Relaxed crystal structures

BaTi2Sb2 (I4/mmm), relaxed in r2SCAN:
{"group": "I4/mmm", "cell": {"a": 4.333, "c": 15.034}, "sites": [["Ba", "2a", 0, 0, 0], ["Ti", "4d", 0, 0.5, 0.25], ["Sb", "4e", 0, 0, 0.3698]]}

Sc3Ti12MnC16 (Im-3m), relaxed in r2SCAN:
{"group": "Im-3m", "cell": {"a": 8.743}, "sites": [["Mn", "2a", 0, 0, 0], ["Sc", "6b", 0, 0.5, 0.5], ["Ti", "24h", 0, 0.2488, 0.2488], ["C", "12e", 0.2403, 0, 0], ["C", "12d", 0.25, 0, 0.5], ["C", "8c", 0.25, 0.25, 0.25]]}

BaTi2Bi2 (I4/mmm), relaxed in r2SCAN:
{"group": "I4/mmm", "cell": {"a": 4.408, "c": 15.412}, "sites": [["Ba", "2a", 0, 0, 0], ["Ti", "4d", 0, 0.5, 0.25], ["Bi", "4e", 0, 0, 0.3726]]}

BaTi2Bi2 (I4/mmm), relaxed in PBEsol:
{"group": "I4/mmm", "cell": {"a": 4.33, "c": 14.734}, "sites": [["Ba", "2a", 0, 0, 0], ["Ti", "4d", 0, 0.5, 0.25], ["Bi", "4e", 0, 0, 0.3737]]}

Ba2Ti3Sb4 (Ibam), relaxed in r2SCAN:
{"group": "Ibam", "cell": {"a": 6.289, "b": 12.412, "c": 14.476}, "sites": [["Ba", "8j", 0.2442, 0.1238, 0], ["Ti", "4b", 0.5, 0, 0.25], ["Ti", "8g", 0, 0.2479, 0.25], ["Sb", "16k", 0.2532, 0.1252, 0.3651]]}

CsTi2BiTe (I4mm), relaxed in r2SCAN:
{"group": "I4mm", "cell": {"a": 4.392, "c": 17.084}, "sites": [["Cs", "2a", 0, 0, 0], ["Ti", "4b", 0, 0.5, 0.2497], ["Bi", "2a", 0, 0, 0.6402], ["Te", "2a", 0, 0, 0.3564]]}

Ti3H2Se3 (P-62m), relaxed in r2SCAN:
{"group": "P-62m", "cell": {"a": 6.002, "c": 3.447}, "sites": [["Ti", "3f", 0.347, 0, 0], ["Se", "3g", 0.6824, 0, 0.5], ["H", "2c", "1/3", "2/3", 0]]}

TiMnH (P4/mmm), relaxed in r2SCAN:
{"group": "P4/mmm", "cell": {"a": 2.88, "c": 3.849}, "sites": [["Mn", "1a", 0, 0, 0], ["Ti", "1d", 0.5, 0.5, 0.5], ["H", "1b", 0, 0, 0.5]]}

TiMnH (P4/mmm), no spin, relaxed in r2SCAN:
{"group": "P4/mmm", "cell": {"a": 3.004, "c": 3.173}, "sites": [["Mn", "1a", 0, 0, 0], ["Ti", "1d", 0.5, 0.5, 0.5], ["H", "1b", 0, 0, 0.5]]}

Ti3Mn2H2 (I4/mmm), relaxed in r2SCAN:
{"group": "I4/mmm", "cell": {"a": 3.017, "c": 17.413}, "sites": [["Ti", "2a", 0, 0, 0], ["Ti", "4e", 0, 0, 0.1811], ["Mn", "4e", 0, 0, 0.4122], ["H", "4d", 0, 0.5, 0.25]]}

TiMnH (P4/nmm), relaxed in r2SCAN:
{"group": "P4/nmm", "origin": 2, "cell": {"a": 3.011, "c": 7.356}, "sites": [["H", "2a", 0.75, 0.25, 0], ["Ti", "2c", 0.25, 0.25, 0.1609], ["Mn", "2c", 0.25, 0.25, 0.6014]]}

Ti5Mn4SnH4 (Cmmm), relaxed in r2SCAN:
{"group": "Cmmm", "cell": {"a": 18.456, "b": 4.306, "c": 4.307}, "sites": [["Sn", "2a", 0, 0, 0], ["Ti", "2c", 0.5, 0, 0.5], ["Ti", "4g", 0.1872, 0, 0], ["Ti", "4h", 0.3141, 0, 0.5], ["Mn", "4g", 0.4049, 0, 0], ["Mn", "4h", 0.0955, 0, 0.5], ["H", "8m", 0.25, 0.25, 0.2507]]}

Ti11Mn8SnH8 (C2/m), relaxed in r2SCAN:
{"group": "C2/m", "cell": {"a": 8.641, "b": 8.641, "c": 9.136, "beta": 103.68}, "sites": [["Sn", "2a", 0, 0, 0], ["Ti", "2b", 0, 0.5, 0], ["Ti", "4e", 0.25, 0.25, 0], ["Ti", "4i", 0.0919, 0, 0.3686], ["Ti", "4i", 0.593, 0, 0.3707], ["Ti", "8j", 0.3417, 0.2502, 0.3672], ["Mn", "4i", 0.3039, 0, 0.1817], ["Mn", "4i", 0.7873, 0, 0.1825], ["Mn", "8j", 0.0457, 0.2585, 0.1824], ["H", "4h", 0, 0.1251, 0.5], ["H", "4h", 0, 0.374, 0.5], ["H", "8j", 0.2492, 0.1255, 0.4987]]}

Ti3Mn2H2 (I4/mmm), relaxed in PBEsol:
{"group": "I4/mmm", "cell": {"a": 2.951, "c": 16.57}, "sites": [["Ti", "2a", 0, 0, 0], ["Ti", "4e", 0, 0, 0.1773], ["Mn", "4e", 0, 0, 0.4119], ["H", "4d", 0, 0.5, 0.25]]}
